Relaxed crystal structures

Ga2GeO5 (C2/m), relaxed in r2SCAN:
{"group": "C2/m", "cell": {"a": 17.424, "b": 2.97, "c": 6.151, "beta": 100.48}, "sites": [["Ge", "2a", 0, 0, 0], ["Ge", "2d", 0, 0.5, 0.5], ["Ga", "4i", 0.3167, 0, 0.9115], ["Ga", "4i", 0.1697, 0, 0.5778], ["O", "4i", -0.0048, 0, 0.3024], ["O", "4i", 0.4283, 0, 0.9553], ["O", "4i", 0.1946, 0, 0.8875], ["O", "4i", 0.7896, 0, 0.6839], ["O", "4i", 0.6074, 0, 0.5344]]}
